Relaxed structures: amorphous Ta56Y27Zr17 oxide

A learned potential made each cell by melting and quenching, and DFT then relaxed it at 0 K.

A cell of the glass, with its volume free (O67Ta18Y8Zr5), relaxed in r2SCAN+rVV10:
98
Lattice="10.9602 0 0 0 10.9602 0 0 0 10.9602" pbc="T T T"
O 8.89 6.79 0.167
O 2.792 0.905 0.288
Ta 0.835 1.333 0.511
Zr 4.971 1.528 0.492
O 4.405 3.574 0.522
O 0.356 3.216 0.594
O 9.897 0.892 0.718
O 7.214 8.889 0.726
Ta 8.591 10.104 0.759
O 6.224 5.297 0.864
Ta 3.016 9.99 1.035
O 4.972 10.513 1.04
O 2.034 8.299 1.233
O 3.659 6.309 1.252
O 8.58 3.743 1.398
Y 10.895 7.572 1.383
O 1.082 10.597 1.529
O 6.784 1.82 1.654
Zr 8.13 5.894 1.738
O 10.289 5.465 1.866
Ta 4.53 4.862 2.073
Ta 10.51 3.659 2.3
O 4.026 1.414 2.502
O 1.014 2.026 2.541
O 8.984 9.953 2.673
O 2.939 3.982 2.758
O 3.581 9.562 2.888
Ta 7.536 2.903 3.082
O 6.938 7.109 3.067
O 9.454 2.224 3.163
O 5.809 3.833 3.231
Y 3.021 7.455 3.207
O 9.335 7.47 3.169
O 0.926 7.033 3.344
Y 10.736 0.245 3.502
Ta 2.678 2.319 3.602
O 8.139 4.703 3.644
O 4.531 5.976 3.659
O 6.559 10.061 3.888
Zr 4.759 10.9 3.861
O 0.321 4.144 3.998
Ta 7.724 8.578 4.035
O 1.981 0.486 4.314
Ta 10.631 7.566 4.65
O 7.302 2.047 4.75
Y 6.342 5.645 4.771
O 4.14 1.68 4.89
O 0.467 9.263 4.852
O 9.395 0.316 5.289
O 3.143 7.925 5.34
O 2.045 2.809 5.371
O 9.077 8.56 5.42
O 6.717 7.802 5.554
Ta 0.767 4.393 5.837
O 4.155 10.349 5.761
O 2.373 5.329 5.94
O 10.813 6.134 5.858
Ta 2.716 0.819 6.165
Ta 8.145 1.301 6.362
O 9.979 3.511 6.633
O 5.039 6.151 6.604
O 0.85 1.139 6.775
Y 10.685 10.144 6.815
O 7.567 5.642 6.858
Ta 3.483 8.723 6.895
O 6.689 0.396 7.031
O 2.129 10.037 7.165
O 7.467 2.831 7.415
O 3.646 1.689 7.52
Zr 3.552 5.298 7.569
Ta 6.527 7.267 7.552
O 1.293 3.762 7.741
O 9.486 0.983 7.782
O 5.269 8.758 7.807
Ta 8.594 4.442 7.962
Zr 5.544 1.842 8.13
Ta 0.079 2.322 8.122
O 5.052 3.891 8.15
O 2.901 7.27 8.057
O 10.615 8.612 8.245
O 9.786 5.851 8.412
O 7.919 8.003 8.599
O 5.798 6.416 9.149
O 9.691 3.199 9.196
Ta 9.803 7.448 9.414
O 7.522 4.563 9.501
O 5.016 0.556 9.56
O 0.772 1.314 9.561
O 3.609 5.209 9.661
O 6.151 2.659 10.037
Ta 5.5 4.626 9.995
Y 5.855 9.562 10.068
O 0.498 6.94 10.31
Y 2.679 7.092 10.332
O 7.606 0.203 10.442
O 3.626 9.099 10.394
Y 8.288 2.343 10.666
O 9.895 9.09 10.868

A cell of the glass, with its volume free (O67Ta18Y8Zr5), relaxed in r2SCAN+rVV10:
98
Lattice="10.9619 0 0 0 10.9619 0 0 0 10.9619" pbc="T T T"
Zr 2.515 9.646 0.323
O 0.911 0.324 0.679
O 8.938 1.445 0.67
Zr 2.175 1.892 0.723
O 9.139 9.166 0.681
O 9.777 3.924 0.82
O 4.468 5.079 0.971
O 10.029 6.841 1.021
O 6.553 8.32 0.985
O 3.593 8.02 1.076
O 7.057 5.809 1.239
O 1.687 6.218 1.264
O 7.029 3.104 1.523
Ta 8.273 7.348 1.452
O 4.258 2.447 1.618
O 7.351 10.79 1.742
O 1.942 3.686 1.818
O 1.495 9.061 2.046
Y 0.029 5.19 2.228
O 4.654 10.487 2.356
Ta 7.739 1.533 2.496
Ta 3.637 4.242 2.461
Ta 2.458 7.358 2.463
O 2.313 0.999 2.675
Ta 7.322 4.625 2.728
Ta 6.16 9.348 2.689
Y 0.343 10.824 2.848
O 8.008 8.366 3.067
O 8.725 5.898 3.162
O 5.119 7.823 3.194
Ta 4.12 1.194 3.317
O 9.336 0.994 3.409
O 3.376 5.845 3.436
O 6.124 1.425 3.475
O 5.748 4.674 3.639
O 0.804 6.879 3.607
O 10.861 3.542 3.682
O 8.176 3.173 3.819
O 3.828 3.041 4.075
O 2.834 8.139 4.388
O 0.031 9.372 4.486
O 6.367 9.852 4.529
Ta 9.838 2.574 4.808
O 0.468 1.266 4.944
O 3.725 0.464 5.031
Ta 4.74 7.342 5.035
Y 8.495 7.471 5.131
Ta 1.058 7.993 5.172
O 6.481 6.782 5.295
Y 5.169 3.853 5.83
O 10.549 6.773 5.795
O 4.057 5.808 5.979
O 9.757 3.878 6.121
Zr 5.428 10.771 6.133
O 5.835 1.832 6.336
O 4.688 8.696 6.327
O 8.894 9.231 6.336
O 1.867 9.641 6.335
Ta 1.392 0.489 6.375
O 8.765 1.388 6.386
O 1.965 7.188 6.824
O 1.17 4.498 7.222
Ta 10.419 5.454 7.237
O 6.875 4.084 7.342
O 8.497 6.158 7.281
O 10.882 0.147 7.413
Ta 8.957 10.664 7.426
O 2.104 1.749 7.532
O 3.676 3.895 7.58
Ta 2.918 5.728 7.646
O 6.973 10.841 7.59
Zr 7.231 2.19 7.813
O 4.13 10.798 7.771
Y 3.061 8.824 8.057
O 10.946 6.606 8.568
O 3.954 6.894 8.655
Ta 2.085 3.284 8.768
O 9.625 4.306 8.785
Ta 7.756 5.348 8.888
O 8.8 1.259 9.167
O 5.793 1.91 9.249
O 9.268 9.745 9.171
O 2.227 5.087 9.363
O 5.962 5.409 9.521
Zr 4.957 0.088 9.553
O 1.489 8.951 9.768
O 0.579 2.661 9.94
O 7.7 3.566 9.899
O 4.262 9.16 9.934
O 8.281 6.772 10.028
O 3.288 2.804 10.108
Y 10.44 7.967 10.078
O 6.755 10.419 10.239
Ta 9.568 2.932 10.275
Y 5.509 3.531 10.715
Y 5.078 7.083 10.723
Ta 8.46 10.699 10.723
O 3.47 0.45 10.899

A cell of the glass, with its volume free (O69Ta18Y8Zr6), relaxed in r2SCAN+rVV10:
101
Lattice="10.9889 0 0 0 10.9889 0 0 0 10.9889" pbc="T T T"
O 2.4 6.554 0.054
Ta 3.244 0.418 0.307
O 6.762 1.105 0.321
Y 3.969 4.666 0.304
O 6.448 9.22 0.587
Ta 6.888 7.148 0.683
Ta 0.796 7.384 0.701
O 3.046 2.553 0.811
O 10.922 1.684 0.951
O 5.126 6.369 1.005
O 5.961 3.689 1.108
Y 9.683 4.843 1.095
O 8.428 3.026 1.273
O 8.612 6.916 1.341
O 4.551 0.023 1.798
O 0.683 4.048 1.788
Ta 6.504 10.972 1.758
O 1.967 0.377 1.935
Ta 1.52 2.378 1.918
Y 10.563 10.57 2.017
O 1.069 8.777 2.057
O 8.321 10.616 2.275
O 0.057 6.505 2.379
O 3.327 5.251 2.526
Ta 7.103 3.543 2.604
O 6.601 7.291 2.668
O 3.943 8.207 2.791
O 8.477 4.93 2.9
O 6.56 1.737 2.957
Ta 4.656 6.555 2.953
O 9.649 8.833 3.253
O 5.92 4.841 3.486
Zr 8.532 6.923 3.504
O 1.835 2.653 3.724
Y 3.292 10.078 3.656
Y 1.289 4.958 3.807
O 6.389 10.431 3.763
Ta 0.514 8.08 3.928
O 9.9 0.466 4.076
O 4.1 0.926 4.344
O 1.955 7.01 4.304
Ta 8.299 10.13 4.328
O 1.08 9.781 4.56
O 10.395 4.11 4.824
O 7.54 3.245 4.858
O 5.065 6.566 4.929
O 7.737 8.371 4.857
Zr 5.954 1.293 4.952
O 10.226 7.076 4.968
O 7.958 5.783 5.259
O 5.122 3.241 5.417
Ta 6.174 4.839 5.501
O 4.363 9.213 5.549
Y 3.013 2.241 5.669
O 7.546 0.32 5.786
O 2.301 4.426 5.788
Zr 10.825 0.347 5.883
Ta 9.075 3.829 6.009
O 9.502 9.768 6.079
O 1.587 0.896 6.334
Ta 4.699 7.747 6.514
O 9.572 2.091 6.621
Y 8.812 7.6 6.655
O 4.898 1.116 6.853
O 4.918 5.323 6.972
O 2.965 6.952 6.957
O 7.224 4.518 7.234
O 6.463 7.357 7.231
Ta 3.025 4.977 7.391
O 9.86 5.106 7.407
Y 8.27 0.261 7.943
O 3.486 3.168 7.889
O 0.577 7.977 8.112
Ta 5.05 2.066 8.445
O 4.197 8.517 8.42
O 10.654 10.958 8.352
O 6.94 2.016 8.494
O 1.561 5.423 8.519
O 8.88 8.881 8.545
Zr 6.151 5.663 8.736
O 6.373 10.411 8.717
Ta 10.722 4.614 9.045
Zr 2.447 7.436 9.067
O 0.47 2.892 9.187
O 4.069 5.832 9.211
Ta 10.588 9.095 9.301
O 5.547 3.744 9.524
Ta 5.449 9.269 9.745
O 8.989 1.521 9.786
O 6.304 7.568 9.76
O 4.404 1.157 9.92
O 9.143 4.068 9.912
Ta 10.824 1.181 9.996
O 1.75 0.589 10.197
O 1.467 8.731 10.303
Zr 7.401 2.915 10.456
O 7.206 5.511 10.569
O 0.075 5.679 10.576
O 3.854 9.703 10.702
O 10.192 7.953 10.817
O 10.375 10.434 10.815

A cell of the glass, with its volume free (O66Ta17Y9Zr5), relaxed in r2SCAN+rVV10:
97
Lattice="10.8884 0 0 0 10.8884 0 0 0 10.8884" pbc="T T T"
Zr 6.177 9.746 0.293
O 4.117 8.469 0.366
O 10.651 4.217 0.546
O 2.715 0.359 0.562
O 6.265 2.175 0.576
Y 2.115 4.548 0.598
Zr 10.036 6.255 0.664
O 8.118 6.938 0.657
O 8.001 10.426 0.992
O 5.89 6.02 1.228
O 3.485 6.155 1.245
O 4.183 3.607 1.346
O 10.53 8.345 1.25
Ta 10.394 2.595 1.498
Ta 9.671 9.989 1.62
Y 2.125 7.929 1.7
O 1.404 2.649 1.809
O 5.102 10.77 1.802
O 10.857 0.631 1.931
O 0.852 6.077 1.952
O 6.427 8.537 2.009
Ta 5.256 1.812 2.106
Ta 2.007 0.664 2.173
Ta 7.375 6.926 2.491
Ta 4.901 4.954 2.608
O 9.262 6.412 2.707
O 9.489 3.108 2.997
O 1.868 9.862 3.006
O 3.394 1.547 3.088
O 6.815 5.297 3.328
O 9.178 9.788 3.361
O 6.412 1.111 3.483
O 5.431 3.287 3.508
O 3.243 4.863 3.639
O 4.782 6.72 3.624
Y 5.906 9.773 3.763
Zr 10.865 6.271 3.959
O 1.991 7.274 3.985
O 7.436 7.835 4.299
O 0.718 4.501 4.463
Y 2.572 3.104 4.719
O 0.587 1.995 4.767
Ta 9.925 3.419 5.019
Ta 3.44 6.403 4.969
O 9.24 5.176 5.097
O 10.572 7.863 5.143
O 4.196 9.052 5.069
Zr 6.416 2.245 5.329
O 8.443 2.3 5.328
Y 1.529 9.133 5.376
Y 8.974 9.312 5.49
O 4.308 1.889 5.609
Y 7.089 5.882 5.613
O 6.969 10.625 5.625
O 10.721 10.601 5.798
O 6.287 3.988 6.125
O 2.298 0.244 6.234
O 3.007 4.903 6.156
O 5.037 6.697 6.231
O 2.692 7.545 6.461
Ta 0.654 1.209 6.571
O 10.548 3.172 6.836
Ta 4.431 8.425 6.889
O 2.223 2.554 7.012
O 4.645 10.409 7.223
Ta 3.837 1.306 7.344
O 6.351 8.647 7.416
O 5.988 1.501 7.525
O 7.886 6.405 7.54
Ta 6.685 10.517 7.54
O 8.684 10.514 7.525
O 0.681 8.882 7.895
Zr 2.882 4.328 8.128
O 10.686 1.161 8.332
O 4.205 2.888 8.581
O 2.605 0.435 8.705
O 3.68 8.49 8.678
O 8.248 2.306 8.834
Y 10.164 3.528 9.056
Ta 9.081 0.573 9.249
Ta 7.726 6.617 9.341
Y 6.284 3.064 9.436
O 1.435 3.907 9.374
O 9.163 7.933 9.393
Ta 0.108 8.519 9.549
O 7.287 10.639 9.46
O 6.144 5.377 9.634
O 3.534 5.618 9.604
O 8.957 5.217 9.832
Ta 3.191 9.972 9.833
O 6.248 7.893 10.04
O 4.893 10.753 9.986
O 0.585 6.727 10.156
O 10.14 10.214 10.312
Ta 4.769 6.674 10.652
O 1.662 9.086 10.657
O 9.639 1.864 10.807
